Relaxed crystal structures

CdCr2O4 (Fd-3m), relaxed in r2SCAN+U:
{"group": "Fd-3m", "origin": 2, "cell": {"a": 8.625}, "sites": [["Cd", "8a", 0.125, 0.125, 0.125], ["Cr", "16d", 0.5, 0.5, 0.5], ["O", "32e", 0.2685, 0.2685, 0.2685]]}

TiV2O4 (Fd-3m), relaxed in r2SCAN+U:
{"group": "Fd-3m", "origin": 2, "cell": {"a": 8.521}, "sites": [["Ti", "8a", 0.125, 0.125, 0.125], ["V", "16d", 0.5, 0.5, 0.5], ["O", "32e", 0.2502, 0.2502, 0.2502]]}
